Relaxed crystal structures

ScNb2B6 (P6/mmm), relaxed in r2SCAN:
{"group": "P6/mmm", "cell": {"a": 3.102, "c": 10.179}, "sites": [["Sc", "1a", 0, 0, 0], ["Nb", "2e", 0, 0, 0.3395], ["B", "4h", "1/3", "2/3", 0.1718], ["B", "2d", "1/3", "2/3", 0.5]]}

Cr4AlB6 (Cmmm), relaxed in r2SCAN:
{"group": "Cmmm", "cell": {"a": 2.949, "b": 21.139, "c": 2.996}, "sites": [["Cr", "4i", 0, 0.0764, 0], ["Cr", "4i", 0, 0.3123, 0], ["Al", "2c", 0.5, 0, 0.5], ["B", "4j", 0, 0.1484, 0.5], ["B", "4j", 0, 0.2298, 0.5], ["B", "4j", 0, 0.3951, 0.5]]}
